Relaxed structures: R-3c Al2O3(0001) on Pnma SnSe(100)

2 cells of Al2O3(0001) on 2 of SnSe(100), with [1-210] along [001]; the film is strained by +0.0% and −3.0% in the plane and +0.8% along its normal. The learned potential PET-MAD placed the film on the substrate, for up to three pairs of terminations. DFT then relaxed up to 6 Å on each side of the interface, with the rest of the substrate held and the rest of the film rigid, and the same atoms of each slab alone.

The interface (32 Al, 48 O, 16 Se and 16 Sn atoms), relaxed in r2SCAN+rVV10:
112
Lattice="0 4.6081 0 -8.2244 0 0 0 0 51.84" pbc="T T F"
Sn -5.156 4.126 6.661
Sn -1.044 4.126 6.661
Se -7.212 2.27 6.967
Se -3.1 2.27 6.967
Se -5.158 4.575 9.364
Se -1.046 4.575 9.364
Sn -7.215 1.81 9.666
Sn -3.103 1.81 9.666
Sn -5.14 2.869 12.425
Sn -1.028 2.869 12.425
Se -7.196 0.089 12.761
Se -3.084 0.089 12.761
Se -5.14 2.393 15.15
Se -1.028 2.393 15.15
Sn -7.196 0.565 15.486
Sn -3.084 0.565 15.486
Sn -5.14 4.043 18.169
Sn -1.028 4.043 18.169
Se -7.196 2.216 18.504
Se -3.084 2.216 18.504
Se -5.14 4.519 20.893
Se -1.028 4.519 20.893
Sn -7.196 1.739 21.229
Sn -3.084 1.739 21.229
Sn -5.146 3.013 23.711
Sn -1.016 2.86 23.93
Se -7.193 0.112 24.189
Se -3.079 0.111 24.206
Se -0.999 2.389 26.609
Se -5.153 2.257 26.711
Sn -7.22 0.398 27.029
Sn -3.036 0.525 26.985
Al -5.251 2.04 29.197
Al -1.175 4.248 29.457
O -6.687 1.183 29.639
O -3.807 1.226 29.664
O -1.192 1.314 29.688
O -2.632 3.449 29.701
O -7.89 3.533 29.674
O -5.318 3.649 29.719
Al -7.998 1.995 30.589
Al -3.929 4.311 30.611
Al -2.538 2 30.86
Al -6.615 4.312 30.854
O -7.999 0.566 31.846
O -1.065 2.728 31.827
O -5.177 0.42 31.858
O -2.62 0.427 31.852
O -6.743 2.732 31.86
O -3.887 2.876 31.873
Al -5.276 2.016 32.722
Al -1.163 4.314 32.731
Al -7.984 2.002 33.182
Al -3.88 4.305 33.191
O -1.145 1.127 34.04
O -6.516 1.299 34.035
O -3.997 1.297 34.047
O -5.258 3.431 34.04
O -8.109 3.601 34.047
O -2.404 3.603 34.035
Al -2.525 2.002 34.898
Al -6.638 4.306 34.898
Al -5.246 2.011 35.361
Al -1.133 4.315 35.361
O -7.887 0.413 36.211
O -5.368 0.411 36.223
O -2.513 0.584 36.218
O -3.775 2.717 36.211
O -1.256 2.715 36.223
O -6.625 2.888 36.218
Al -8.008 2.012 37.074
Al -3.896 4.316 37.074
Al -2.504 2.003 37.538
Al -6.616 4.307 37.538
O -3.887 1.127 38.394
O -6.738 1.297 38.401
O -1.033 1.299 38.389
O -7.999 3.431 38.394
O -5.145 3.603 38.389
O -2.626 3.601 38.401
Al -5.267 2.002 39.251
Al -1.155 4.306 39.251
Al -7.987 2.011 39.715
Al -3.875 4.315 39.715
O -8.109 0.411 40.577
O -2.404 0.413 40.565
O -5.255 0.584 40.572
O -6.516 2.717 40.565
O -3.997 2.715 40.577
O -1.142 2.888 40.572
Al -2.523 2.013 41.431
Al -6.636 4.317 41.431
Al -5.239 2.003 41.877
Al -1.127 4.307 41.877
O -6.621 1.145 42.755
O -3.785 1.283 42.756
O -1.227 1.287 42.773
O -2.509 3.449 42.755
O -7.897 3.587 42.756
O -5.339 3.591 42.773
Al -7.994 2.012 43.769
Al -3.882 4.316 43.769
Al -2.499 2.015 44.021
Al -6.612 4.319 44.021
O -5.208 0.37 44.929
O -2.62 0.485 44.936
O -7.914 0.553 44.924
O -1.096 2.674 44.929
O -6.732 2.789 44.936
O -3.802 2.857 44.924
Al -5.247 2.033 45.152
Al -1.135 4.337 45.152

The strained slab of R-3c Al2O3(0001) alone (32 Al and 48 O atoms), relaxed in r2SCAN+rVV10:
80
Lattice="0 4.6081 0 -8.2244 0 0 0 0 28.8" pbc="T T F"
Al -5.264 1.952 6.576
Al -1.151 4.256 6.576
O -6.71 1.127 6.778
O -3.779 1.194 6.766
O -1.189 1.311 6.775
O -2.598 3.432 6.778
O -7.891 3.498 6.766
O -5.302 3.615 6.775
Al -8.011 1.97 7.679
Al -3.899 4.274 7.679
Al -2.516 1.973 7.933
Al -6.628 4.277 7.933
O -5.17 0.396 8.932
O -2.614 0.398 8.948
O -8.002 0.538 8.949
O -6.726 2.702 8.948
O -1.058 2.7 8.932
O -3.889 2.842 8.949
Al -5.271 1.983 9.83
Al -1.159 4.287 9.83
Al -7.986 1.974 10.273
Al -3.874 4.277 10.273
O -1.143 1.099 11.135
O -6.513 1.271 11.131
O -3.994 1.269 11.143
O -5.255 3.403 11.135
O -8.106 3.573 11.143
O -2.401 3.575 11.131
Al -2.523 1.975 11.993
Al -6.635 4.279 11.993
Al -5.243 1.983 12.456
Al -1.131 4.287 12.456
O -7.884 0.385 13.307
O -5.365 0.383 13.319
O -2.51 0.556 13.313
O -3.772 2.689 13.307
O -1.253 2.688 13.319
O -6.622 2.86 13.313
Al -8.005 1.984 14.169
Al -3.893 4.288 14.169
Al -2.501 1.975 14.633
Al -6.613 4.279 14.633
O -3.884 1.099 15.489
O -6.735 1.269 15.496
O -1.03 1.271 15.485
O -7.996 3.403 15.489
O -5.142 3.575 15.485
O -2.623 3.573 15.496
Al -5.264 1.975 16.347
Al -1.152 4.279 16.347
Al -7.984 1.983 16.81
Al -3.872 4.287 16.81
O -8.107 0.383 17.672
O -2.401 0.385 17.66
O -5.252 0.556 17.667
O -6.513 2.689 17.66
O -3.994 2.688 17.672
O -1.139 2.86 17.667
Al -2.521 1.986 18.527
Al -6.633 4.29 18.527
Al -5.236 1.975 18.973
Al -1.124 4.279 18.973
O -6.618 1.117 19.851
O -3.782 1.255 19.851
O -1.224 1.259 19.868
O -2.506 3.421 19.851
O -7.894 3.559 19.851
O -5.336 3.563 19.868
Al -7.991 1.984 20.864
Al -3.879 4.288 20.864
Al -2.497 1.987 21.116
Al -6.609 4.291 21.116
O -5.205 0.342 22.024
O -7.911 0.525 22.02
O -2.617 0.457 22.032
O -1.093 2.646 22.024
O -6.729 2.761 22.032
O -3.799 2.829 22.02
Al -5.244 2.005 22.248
Al -1.132 4.309 22.248
